Relaxed point defects in Y2Ta2HfGe4 (P41)

Each is one defect in a periodic cell, named by the atoms that it adds and removes. Nearby atoms may have rearranged, and its site needn't be the most stable one. Unless it was free, the lattice is the bulk crystal's, which may come from another functional.

One Y vacancy (Ge32Hf8Ta16Y15), relaxed in r2SCAN:
71
Lattice="7.2116 7.2116 0 -7.2116 7.2116 0 0 0 13.2674" pbc="T T T"
Ta 1.242 4.811 0.012
Y -3.587 9.607 0.406
Y 3.602 9.624 0.408
Ge -5.733 7.484 0.872
Ge 1.388 7.408 0.986
Ge -1.383 11.748 0.974
Ge -1.293 4.631 1.105
Ta 0.104 2.469 1.625
Ta 0.103 9.689 1.64
Hf -3.645 6.081 1.652
Hf 3.572 6.087 1.67
Ge 2.172 3.858 2.39
Ge -2.113 8.141 2.387
Ge 5.078 8.19 2.386
Ge 2.162 11.073 2.415
Y 0.028 13.293 2.912
Ta 2.389 8.448 3.301
Ta -4.826 8.459 3.303
Y -2.358 3.666 3.723
Y -2.41 10.809 3.709
Ge -0.276 8.611 4.128
Ge -0.265 1.498 4.18
Ge -4.525 5.82 4.294
Ge 2.673 5.845 4.269
Hf 1.103 3.645 4.954
Ta -2.473 7.328 4.989
Ta 4.755 7.319 4.967
Hf 1.107 10.77 4.975
Ge -3.89 9.386 5.712
Ge 3.347 9.371 5.705
Ge -0.967 12.294 5.689
Ge -0.991 5.087 5.778
Y -6.08 7.246 6.217
Y 1.117 7.225 6.193
Ta -1.244 2.397 6.621
Ta -1.252 9.595 6.605
Y -3.624 4.785 7.048
Y 3.605 4.804 7.027
Ge -1.488 6.937 7.528
Ge 5.731 6.938 7.507
Ge 1.377 2.695 7.593
Ge 1.376 9.88 7.603
Ta -0.113 4.749 8.321
Hf -3.588 8.342 8.298
Hf 3.626 8.339 8.296
Ta -0.108 11.954 8.278
Ge -5.087 6.246 9.012
Ge 2.129 6.244 9.021
Ge -2.151 10.548 9.034
Ge -2.158 3.335 9.059
Y -0.027 1.139 9.542
Y -0.028 8.338 9.547
Ta 4.815 5.967 9.942
Ta -2.399 5.966 9.953
Y 2.424 3.606 10.342
Y 2.407 10.819 10.35
Ge 0.271 12.944 10.825
Ge 0.269 5.734 10.852
Ge -2.675 8.592 10.927
Ge 4.527 8.597 10.929
Ta -4.736 7.096 11.605
Ta 2.461 7.108 11.619
Hf -1.118 10.836 11.623
Hf -1.125 3.629 11.651
Ge 0.984 2.126 12.318
Ge 0.98 9.318 12.34
Ge -3.325 5.044 12.371
Ge 3.869 5.051 12.359
Y -1.135 7.182 12.892
Y 6.077 7.191 12.86
Ta 1.245 12.023 13.262

One Hf vacancy (Ge32Hf7Ta16Y16), relaxed in r2SCAN:
71
Lattice="7.2116 7.2116 0 -7.2116 7.2116 0 0 0 13.2674" pbc="T T T"
Ta 1.252 4.819 0.012
Y -3.596 9.625 0.396
Y 3.603 9.619 0.415
Ge -5.715 7.481 0.876
Ge 1.482 7.479 0.886
Ge -1.371 4.521 1.008
Ge -1.374 11.758 0.991
Ta 0.136 2.452 1.636
Hf -3.62 6.072 1.648
Ta 0.107 9.682 1.646
Hf 3.577 6.064 1.7
Ge 2.172 3.843 2.433
Ge -2.116 8.159 2.381
Ge 5.114 8.183 2.417
Ge 2.15 11.095 2.416
Y 0.031 13.337 2.935
Y 0.058 6.055 2.951
Ta -4.813 8.454 3.29
Ta 2.403 8.479 3.306
Y -2.416 3.614 3.742
Y -2.401 10.807 3.721
Ge -0.164 1.706 4.241
Ge -0.262 8.703 4.186
Ge -4.504 5.834 4.292
Ge 2.683 5.872 4.283
Ta -2.454 7.33 4.991
Ta 4.747 7.339 4.96
Hf 1.127 10.808 4.997
Ge -0.859 5.029 5.744
Ge -3.935 9.394 5.672
Ge 3.344 9.376 5.738
Ge -0.965 12.316 5.686
Y -6.093 7.258 6.2
Y 1.125 7.267 6.229
Ta -1.251 2.414 6.643
Ta -1.252 9.609 6.612
Y -3.612 4.81 7.038
Y 3.576 4.791 7.004
Ge -1.506 6.922 7.495
Ge 5.703 6.947 7.503
Ge 1.363 2.694 7.59
Ge 1.375 9.903 7.622
Ta -0.132 4.719 8.323
Hf 3.599 8.335 8.338
Hf -3.611 8.373 8.259
Ta -0.105 11.977 8.277
Ge 2.108 6.233 8.996
Ge -5.086 6.257 9.009
Ge -2.162 10.569 9.021
Ge -2.184 3.335 9.052
Y -0.031 1.126 9.536
Y -0.046 8.339 9.536
Ta -2.412 5.971 9.949
Ta 4.809 5.971 9.939
Y 2.416 3.61 10.347
Y 2.4 10.824 10.347
Ge 0.271 5.731 10.841
Ge 0.263 12.943 10.826
Ge -2.689 8.597 10.913
Ge 4.532 8.6 10.941
Hf -1.125 3.623 11.632
Ta -4.74 7.094 11.614
Ta 2.454 7.11 11.596
Hf -1.143 10.839 11.624
Ge 0.977 2.122 12.314
Ge 0.964 9.343 12.33
Ge -3.338 5.041 12.357
Ge 3.864 5.063 12.36
Y -1.133 7.186 12.867
Y 6.08 7.188 12.872
Ta 1.241 12.028 13.266

One Ta vacancy (Ge32Hf8Ta15Y16), relaxed in r2SCAN:
71
Lattice="7.2116 7.2116 0 -7.2116 7.2116 0 0 0 13.2674" pbc="T T T"
Y -3.65 9.647 0.405
Y 3.591 9.647 0.4
Ge -5.743 7.469 0.884
Ge 1.503 7.578 0.871
Ge -1.474 4.484 1.018
Ge -1.404 11.759 0.982
Ta 0.084 2.467 1.631
Hf 3.54 6.085 1.621
Ta 0.076 9.704 1.631
Hf -3.638 6.088 1.67
Ge 2.131 3.865 2.432
Ge -2.14 8.191 2.366
Ge 5.075 8.158 2.364
Ge 2.129 11.087 2.415
Y 0.034 6.06 2.863
Y 0.009 13.292 2.918
Ta -4.825 8.452 3.316
Ta 2.401 8.453 3.312
Y -2.435 3.595 3.721
Y -2.434 10.811 3.725
Ge -0.274 1.495 4.185
Ge -0.28 8.682 4.173
Ge -4.543 5.821 4.295
Ge 2.666 5.816 4.291
Hf 1.132 3.594 5.018
Ta -2.475 7.313 4.954
Ta 4.739 7.312 4.957
Hf 1.118 10.785 4.989
Ge -0.976 5.088 5.677
Ge -3.873 9.359 5.737
Ge 3.336 9.357 5.733
Ge -0.976 12.292 5.691
Y -6.087 7.241 6.227
Y 1.13 7.235 6.214
Ta -1.247 2.388 6.625
Ta -1.247 9.603 6.624
Y -3.595 4.783 7.042
Y 3.606 4.787 7.046
Ge -1.482 6.939 7.498
Ge 5.725 6.938 7.504
Ge 1.393 2.676 7.635
Ge 1.387 9.891 7.612
Ta -0.079 4.765 8.256
Hf -3.579 8.334 8.319
Hf 3.638 8.353 8.324
Ta -0.109 11.955 8.288
Ge -5.075 6.238 9.018
Ge 2.138 6.243 9.009
Ge -2.115 3.35 9.06
Ge -2.16 10.55 9.055
Y -0.028 8.349 9.531
Y -0.022 1.123 9.552
Ta -2.376 5.966 9.938
Ta 4.829 5.98 9.938
Y 2.432 10.816 10.349
Y 2.407 3.629 10.399
Ge 0.295 5.738 10.79
Ge 0.285 12.921 10.823
Ge -2.667 8.586 10.935
Ge 4.543 8.619 10.952
Ta -4.732 7.085 11.618
Ta 2.495 7.128 11.614
Hf -1.123 10.829 11.639
Hf -1.078 3.628 11.681
Ge 0.951 2.025 12.31
Ge 3.927 5.102 12.345
Ge 0.979 9.35 12.323
Ge -3.33 5.043 12.356
Y -1.103 7.174 12.859
Y 6.088 7.163 12.866
Ta 1.239 12.024 13.259

One Ge vacancy (Ge31Hf8Ta16Y16), relaxed in r2SCAN:
71
Lattice="7.2116 7.2116 0 -7.2116 7.2116 0 0 0 13.2674" pbc="T T T"
Ta 1.24 4.823 -0.001
Y -3.631 9.625 0.416
Y 3.587 9.65 0.395
Ge -5.738 7.48 0.877
Ge 1.498 7.486 0.901
Ge -1.375 4.54 0.985
Ge -1.426 11.756 0.991
Ta 0.099 2.457 1.644
Ta 0.092 9.695 1.626
Hf -3.632 6.088 1.671
Hf 3.542 6.073 1.886
Ge -2.113 8.17 2.37
Ge 5.078 8.204 2.353
Ge 2.137 11.105 2.406
Ge 2.124 3.869 2.464
Y 0.066 6.062 2.921
Y -0.003 13.29 2.914
Ta -4.811 8.42 3.311
Ta 2.397 8.524 3.309
Y -2.416 3.613 3.702
Y -2.418 10.778 3.714
Ge -0.306 1.458 4.191
Ge -0.243 8.692 4.173
Ge -4.529 5.828 4.294
Ta 4.68 7.32 4.925
Hf 1.133 3.508 4.975
Ta -2.451 7.314 4.957
Hf 1.113 10.827 5.005
Ge -0.911 5.082 5.671
Ge -3.855 9.363 5.727
Ge 3.337 9.394 5.713
Ge -1.025 12.298 5.669
Y -6.088 7.224 6.225
Y 1.197 7.232 6.17
Ta -1.247 2.381 6.608
Ta -1.234 9.598 6.623
Y -3.58 4.808 7.023
Y 3.609 4.77 7.086
Ge -1.445 6.939 7.49
Ge 5.722 6.928 7.498
Ge 1.389 2.661 7.623
Ge 1.394 9.874 7.607
Ta -0.082 4.739 8.275
Hf -3.567 8.329 8.309
Hf 3.63 8.329 8.295
Ta -0.099 11.952 8.267
Ge -2.145 3.342 9.029
Ge -5.081 6.24 9.003
Ge 2.13 6.241 9.019
Ge -2.137 10.545 9.062
Y -0.035 1.123 9.547
Y -0.023 8.343 9.543
Ta -2.386 5.969 9.934
Ta 4.814 5.964 9.955
Y 2.42 10.826 10.343
Y 2.429 3.614 10.376
Ge 0.271 5.73 10.828
Ge 0.263 12.938 10.825
Ge -2.681 8.597 10.935
Ge 4.527 8.594 10.934
Hf -1.139 3.634 11.618
Ta -4.754 7.107 11.597
Ta 2.454 7.109 11.606
Hf -1.145 10.85 11.65
Ge 0.959 2.129 12.333
Ge 0.964 9.347 12.324
Ge -3.345 5.069 12.351
Ge 3.859 5.081 12.425
Y -1.122 7.191 12.863
Y 6.064 7.184 12.874
Ta 1.23 12.036 13.256
